Relaxed structures from a DFT study of one Co atom on free-standing graphene with a single C vacancy whose 3 rim atoms are replaced by N

They can include metastable forms and reference structures, such as a clean host or a free molecule. Learned potentials proposed many of the starting structures, and made any amorphous part.

A slab (C68CoN3), relaxed in r2SCAN+rVV10:
72
Lattice="14.7285 0 0 -7.3642 12.7552 0 0 0 14" pbc="T T F"
C -1.231 6.38 6.227
C 1.228 6.38 6.226
C -1.229 7.795 6.196
C 1.226 7.795 6.196
C -2.455 8.501 6.225
C -0.001 8.504 6.184
C 2.452 8.501 6.226
C -0.001 9.921 6.194
C -1.226 10.63 6.223
C 1.223 10.63 6.224
C 4.916 0.002 6.334
C 7.363 0.003 6.264
C 9.81 0.001 6.336
C 7.363 1.419 6.302
C 6.129 2.126 6.33
C 8.597 2.126 6.33
C 6.135 3.543 6.335
C 8.591 3.543 6.335
C 4.905 4.247 6.331
C 9.821 4.246 6.331
C 2.458 4.259 6.337
C 7.363 4.252 6.33
C 12.267 4.258 6.338
C -2.458 5.671 6.263
C -0.001 5.678 6.255
C 2.456 5.671 6.263
C 4.909 5.669 6.305
C 7.363 5.67 6.337
C 9.817 5.668 6.305
C 3.683 6.377 6.268
C 6.139 6.383 6.333
C 8.587 6.383 6.333
C 11.043 6.377 6.268
C -3.683 7.792 6.263
C 3.68 7.792 6.263
C 4.905 8.496 6.339
C 9.82 8.496 6.338
C -2.449 9.917 6.252
C 2.446 9.916 6.253
C -1.226 12.048 6.259
C 1.223 12.048 6.26
C 4.898 1.416 6.373
C 9.828 1.416 6.374
C 3.675 3.536 6.375
C 11.051 3.535 6.375
C -1.231 3.567 6.418
C 1.229 3.568 6.418
C -0.001 4.27 6.363
C 6.139 7.804 6.378
C 8.586 7.804 6.377
C -4.891 9.907 6.417
C 4.888 9.906 6.42
C -3.668 10.62 6.359
C 3.665 10.62 6.363
C -3.661 12.037 6.415
C 3.659 12.037 6.418
C 3.654 2.11 6.454
C 11.072 2.11 6.455
C 7.363 8.535 6.458
C 2.423 1.399 6.621
C 12.303 1.399 6.622
C -1.202 2.175 6.649
C 1.199 2.176 6.65
C 7.363 9.957 6.626
C -4.881 12.708 6.648
C -6.082 10.628 6.65
C 6.079 10.627 6.654
C 4.878 12.707 6.651
N -0.001 1.597 6.91
N -5.983 11.957 6.909
N 5.979 11.956 6.916
Co 0 0.001 7.816

A slab (C68CoN3), relaxed in r2SCAN+rVV10:
72
Lattice="14.7285 0 0 -7.3642 12.7552 0 0 0 14" pbc="T T F"
Co -0.001 0.006 6.182
N -0.001 1.603 7.085
N -5.983 11.963 7.089
N 5.979 11.963 7.084
C -1.202 2.182 7.347
C 1.2 2.182 7.345
C 6.079 10.634 7.348
C 2.423 1.406 7.376
C 12.304 1.405 7.377
C 7.363 9.963 7.376
C -6.082 10.634 7.351
C -4.881 12.714 7.351
C 4.878 12.714 7.35
C 3.654 2.117 7.545
C 11.072 2.116 7.546
C 7.363 8.541 7.544
C 4.898 1.422 7.63
C 9.828 1.422 7.63
C 3.675 3.542 7.624
C 11.051 3.542 7.625
C -1.231 3.574 7.576
C 1.229 3.574 7.575
C -0.001 4.277 7.63
C 6.139 7.81 7.625
C 8.586 7.811 7.626
C -4.891 9.913 7.585
C 4.889 9.913 7.583
C -3.668 10.627 7.644
C 3.665 10.626 7.641
C -3.662 12.043 7.587
C 3.659 12.043 7.586
C 4.916 0.008 7.67
C 7.363 0.009 7.744
C 9.81 0.007 7.67
C 7.363 1.425 7.705
C 6.129 2.132 7.676
C 8.597 2.133 7.676
C 6.135 3.549 7.67
C 8.591 3.549 7.67
C -2.461 4.265 7.659
C 2.458 4.265 7.659
C 4.905 4.253 7.67
C 7.363 4.258 7.676
C 9.821 4.253 7.671
C -2.458 5.678 7.735
C -0.001 5.684 7.741
C 2.456 5.678 7.734
C 4.909 5.675 7.697
C 7.363 5.676 7.667
C 9.817 5.675 7.697
C -3.686 6.383 7.733
C 3.683 6.383 7.732
C 6.139 6.389 7.67
C 8.587 6.39 7.671
C -3.683 7.798 7.74
C 3.68 7.798 7.739
C -4.908 8.503 7.665
C 4.905 8.503 7.664
C -1.226 12.054 7.748
C 1.223 12.054 7.747
C -1.231 6.386 7.771
C 1.228 6.387 7.771
C -1.229 7.801 7.806
C 1.226 7.801 7.805
C -2.455 8.507 7.778
C -0.001 8.51 7.818
C 2.452 8.507 7.776
C -2.449 9.923 7.753
C -0.001 9.928 7.812
C 2.446 9.923 7.751
C -1.226 10.637 7.783
C 1.223 10.637 7.782

A slab (C68N3, net moment 1 μB), relaxed in r2SCAN+rVV10:
71
Lattice="14.7285 0 0 -7.3642 12.7552 0 0 0 14" pbc="T T F"
C 12.328 1.385 6.847
N 0.013 1.495 6.837
N 6.075 11.995 6.836
C 7.369 1.413 6.938
C 9.84 1.407 6.903
C -1.157 2.135 6.861
C 1.174 2.139 6.933
C 8.607 2.118 6.926
C 11.094 2.098 6.883
C 8.601 3.537 6.937
C 11.065 3.529 6.903
C -1.216 3.556 6.907
C 9.833 4.242 6.926
C -2.447 4.252 6.91
C 0.005 4.265 6.928
C -2.451 5.668 6.921
C 0.004 5.679 6.933
C 9.825 5.666 6.938
C -3.678 6.375 6.928
C -1.224 6.38 6.924
C 1.231 6.379 6.948
C -3.678 7.792 6.931
C -1.224 7.794 6.926
C 1.229 7.793 6.942
C -2.45 8.5 6.927
C 0.003 8.502 6.93
C 2.455 8.499 6.948
C -2.443 9.913 6.936
C 0.002 9.918 6.926
C 2.447 9.911 6.933
C -1.222 10.626 6.927
C 1.227 10.625 6.924
C 3.673 10.618 6.928
C 6.098 10.669 6.933
C -1.223 12.044 6.931
C 1.229 12.043 6.921
C 3.677 12.029 6.907
C 2.458 12.748 6.91
C 4.937 12.689 6.861
C 0.003 12.752 6.928
C 2.414 1.39 6.999
C 4.9 1.409 6.971
C 3.647 2.101 6.985
C 6.133 2.119 6.961
C 3.675 3.532 6.977
C 6.139 3.538 6.968
C 1.227 3.559 6.953
C 4.906 4.243 6.976
C 7.369 4.248 6.959
C 2.457 4.254 6.973
C 2.459 5.669 6.966
C 4.913 5.666 6.978
C 7.369 5.669 6.968
C 3.686 6.375 6.973
C 6.143 6.384 6.976
C 8.595 6.384 6.96
C 3.684 7.79 6.966
C 6.142 7.806 6.977
C 8.594 7.807 6.971
C -4.904 8.503 6.95
C 4.908 8.499 6.973
C 7.368 8.545 6.985
C -4.892 9.917 6.97
C 4.895 9.912 6.953
C 7.367 9.969 6.999
C -3.669 10.621 6.962
C -6.097 10.674 7.044
C -3.671 12.033 6.97
C -4.929 12.698 7.044
C -2.452 12.749 6.95
N -6.065 12.004 7.164
